Relaxed point defects in Sm4AsSr5K3S11 (Pmma)

Each is one defect in a periodic cell, named by the atoms that it adds and removes. Nearby atoms may have rearranged, and its site needn't be the most stable one. Unless it was free, the lattice is the bulk crystal's, which may come from another functional.

One S vacancy (As4K12S43Sm16Sr20, net moment 1 μB), relaxed in r2SCAN+rVV10:
95
Lattice="11.918 0 8.5684 -23.836 0 0 -11.918 -12.5348 -17.1368" pbc="T T T"
K -20.857 -10.408 -10.784
K -8.939 -10.35 -10.758
S -12.053 -10.519 -10.657
S -5.824 -10.519 -10.657
Sm -26.809 -10.471 -10.638
S -23.973 -10.513 -10.63
S -17.74 -10.513 -10.63
Sm -14.904 -10.471 -10.638
S -26.82 -8.324 -8.782
S -14.893 -8.324 -8.782
Sr -11.92 -8.352 -8.567
Sr -5.957 -8.352 -8.567
Sr -23.859 -8.338 -8.57
Sr -17.854 -8.338 -8.57
S -20.857 -8.301 -8.377
S -8.939 -8.324 -8.354
Sm -20.857 -10.343 -6.591
S -18.045 -10.515 -6.466
S -11.775 -10.512 -6.493
Sm -8.939 -10.48 -6.491
S -6.102 -10.512 -6.493
S 0.168 -10.515 -6.466
K -14.895 -10.379 -6.353
K -2.982 -10.379 -6.353
S -23.679 -6.266 -6.405
S -18.034 -6.266 -6.405
K -14.898 -6.267 -6.397
S -11.761 -6.269 -6.405
Sm -8.939 -6.302 -6.423
S -6.116 -6.269 -6.405
K -2.98 -6.267 -6.397
Sm -20.857 -6.233 -6.423
S -20.857 -8.376 -4.556
S -8.939 -4.158 -4.556
S -8.939 -8.367 -4.539
S -20.857 -4.168 -4.539
Sr -17.87 -8.372 -4.279
Sr -11.92 -8.385 -4.28
Sr -5.957 -8.385 -4.28
Sr -0.007 -8.372 -4.279
Sr -11.925 -4.163 -4.279
Sr -5.952 -4.163 -4.279
Sr -23.838 -4.15 -4.28
Sr -17.875 -4.15 -4.28
S -14.896 -8.363 -4.019
S -2.981 -8.363 -4.019
S -14.899 -4.172 -4.019
S -2.978 -4.172 -4.019
K -20.857 -6.278 -2.178
S -17.726 -6.266 -2.158
S -12.069 -6.268 -2.158
K -8.939 -6.257 -2.178
S -5.808 -6.268 -2.158
S -0.151 -6.266 -2.158
K -8.939 -2.185 -2.19
K -20.857 -2.127 -2.216
Sm -14.898 -6.267 -2.135
Sm -2.98 -6.267 -2.135
Sm -14.904 -2.064 -2.07
Sm -2.973 -2.064 -2.07
S -23.973 -2.021 -2.062
S -17.74 -2.021 -2.062
S -12.053 -2.016 -2.088
S -5.824 -2.016 -2.088
S -14.893 -4.211 -0.213
S -2.984 -4.211 -0.213
Sr -17.854 -4.197 -0.001
Sr -11.92 -4.183 0.002
Sr -5.957 -4.183 0.002
Sr -0.023 -4.197 -0.001
Sm -17.868 0 0.01
Sm -11.921 0 0.005
Sm -5.956 0 0.005
Sm -0.009 0 0.01
As -8.939 0 0.056
S -8.939 -4.211 0.215
S 2.98 -4.234 0.191
As -20.857 0 0.151
Sm 2.98 -2.192 1.977
Sm -8.939 -2.054 2.078
S -18.045 -2.02 2.102
S -11.775 -2.023 2.075
S -6.102 -2.023 2.075
S 0.168 -2.02 2.102
K -14.895 -2.156 2.216
K -2.982 -2.156 2.216
S -8.939 0 4.02
Sr -17.782 0 4.287
Sr -11.914 0 4.285
Sr -5.963 0 4.285
Sr -0.095 0 4.287
S -14.886 0 4.548
S -2.991 0 4.548
As -2.984 0 8.499
As 8.943 0 8.499
